Relaxed structures: TiW3

Films of TiW3 with (010) faces were cut to different thicknesses. Each has the bulk's composition, and bare surfaces. Indices refer to the conventional cell of the ordered crystal (Immm). On the cubic axes of the simpler crystal in which Ti and W aren't told apart, (010) is of the type {110}. The in-plane lattice was held at the bulk's, and all atoms relaxed.

TiW3 (Immm), relaxed in r2SCAN+SOC:
{"group": "Immm", "cell": {"a": 3.159, "b": 4.449, "c": 9.017}, "sites": [["Ti", "2a", 0, 0, 0], ["W", "2c", 0, 0, 0.5], ["W", "4j", 0, 0.5, 0.2441]]}

The (010) surface of TiW3 (Immm), 4.4 Å film, relaxed in r2SCAN:
8
Lattice="9.0214 0 0 0 3.1577 0 0 0 15.2151" pbc="T T F"
Ti 4.511 1.579 6.4
W 2.157 0 6.624
W 6.864 0 6.624
W 0 1.579 6.646
W 4.511 0 8.569
W 2.354 1.579 8.591
W 6.668 1.579 8.591
Ti 0 0 8.815

The (010) surface of TiW3 (Immm), 4.4 Å film, relaxed in PBEsol:
8
Lattice="8.943 0 0 0 3.1407 0 0 0 15.2151" pbc="T T F"
Ti 4.472 1.57 6.426
W 2.152 0 6.62
W 6.791 0 6.62
W 0 1.57 6.648
W 4.472 0 8.567
W 2.32 1.57 8.596
W 6.623 1.57 8.596
Ti 0 0 8.789

The (010) surface of TiW3 (Immm), 4.4 Å film, relaxed in r2SCAN+SOC:
8
Lattice="9.0172 0 0 0 3.1591 0 0 0 15.2151" pbc="T T F"
Ti 4.509 1.58 6.4
W 2.16 0 6.62
W 6.857 0 6.62
W 0 1.58 6.65
W 4.509 0 8.565
W 2.348 1.58 8.595
W 6.669 1.58 8.595
Ti 0 0 8.815

The (010) surface of TiW3 (Immm), 6.6 Å film, relaxed in r2SCAN:
12
Lattice="9.0214 0 0 0 3.1577 0 0 0 17.4303" pbc="T T F"
W 0 1.579 6.513
Ti 4.511 1.579 6.478
W 2.165 0 6.566
W 6.857 0 6.566
Ti 0 0 8.715
W 4.511 0 8.715
W 2.277 1.579 8.715
W 6.744 1.579 8.715
W 2.165 0 10.864
W 6.857 0 10.864
W 0 1.579 10.917
Ti 4.511 1.579 10.952

The (010) surface of TiW3 (Immm), 6.6 Å film, relaxed in PBEsol:
12
Lattice="8.943 0 0 0 3.1407 0 0 0 17.4303" pbc="T T F"
W 0 1.57 6.525
Ti 4.472 1.57 6.492
W 2.159 0 6.574
W 6.784 0 6.574
Ti 0 0 8.715
W 4.472 0 8.715
W 2.254 1.57 8.715
W 6.689 1.57 8.715
W 2.159 0 10.856
W 6.784 0 10.856
W 0 1.57 10.906
Ti 4.472 1.57 10.939

The (010) surface of TiW3 (Immm), 6.6 Å film, relaxed in r2SCAN+SOC:
12
Lattice="9.0172 0 0 0 3.1591 0 0 0 17.4303" pbc="T T F"
W 0 1.58 6.516
Ti 4.509 1.58 6.477
W 2.169 0 6.565
W 6.848 0 6.565
Ti 0 0 8.715
W 4.509 0 8.715
W 2.275 1.58 8.715
W 6.742 1.58 8.715
W 2.169 0 10.865
W 6.848 0 10.865
W 0 1.58 10.914
Ti 4.509 1.58 10.953

The (010) surface of TiW3 (Immm), 8.9 Å film, relaxed in r2SCAN:
16
Lattice="9.0214 0 0 0 3.1577 0 0 0 19.6454" pbc="T T F"
Ti 4.511 1.579 6.449
W 0 1.579 6.543
W 2.151 0 6.581
W 6.87 0 6.581
W 4.511 0 8.66
W 2.285 1.579 8.696
W 6.736 1.579 8.696
Ti 0 0 8.752
W 2.226 0 10.949
W 6.796 0 10.949
Ti 4.511 1.579 10.893
W 0 1.579 10.985
W 4.511 0 13.102
W 2.36 1.579 13.064
W 6.662 1.579 13.064
Ti 0 0 13.196

The (010) surface of TiW3 (Immm), 8.9 Å film, relaxed in PBEsol:
16
Lattice="8.943 0 0 0 3.1407 0 0 0 19.6454" pbc="T T F"
Ti 4.472 1.57 6.473
W 2.146 0 6.587
W 6.797 0 6.587
W 0 1.57 6.559
W 4.472 0 8.667
W 2.259 1.57 8.704
W 6.684 1.57 8.704
Ti 0 0 8.751
W 2.212 0 10.941
W 6.731 0 10.941
Ti 4.472 1.57 10.894
W 0 1.57 10.979
W 4.472 0 13.087
W 2.325 1.57 13.059
W 6.618 1.57 13.059
Ti 0 0 13.172

The (010) surface of TiW3 (Immm), 8.9 Å film, relaxed in r2SCAN+SOC:
16
Lattice="9.0172 0 0 0 3.1591 0 0 0 19.6454" pbc="T T F"
W 0 1.58 6.546
Ti 4.509 1.58 6.453
W 2.155 0 6.579
W 6.863 0 6.579
W 4.509 0 8.661
W 2.283 1.58 8.697
W 6.734 1.58 8.697
Ti 0 0 8.752
W 2.226 0 10.948
W 6.791 0 10.948
Ti 4.509 1.58 10.894
W 0 1.58 10.984
W 4.509 0 13.1
W 2.354 1.58 13.067
W 6.663 1.58 13.067
Ti 0 0 13.193
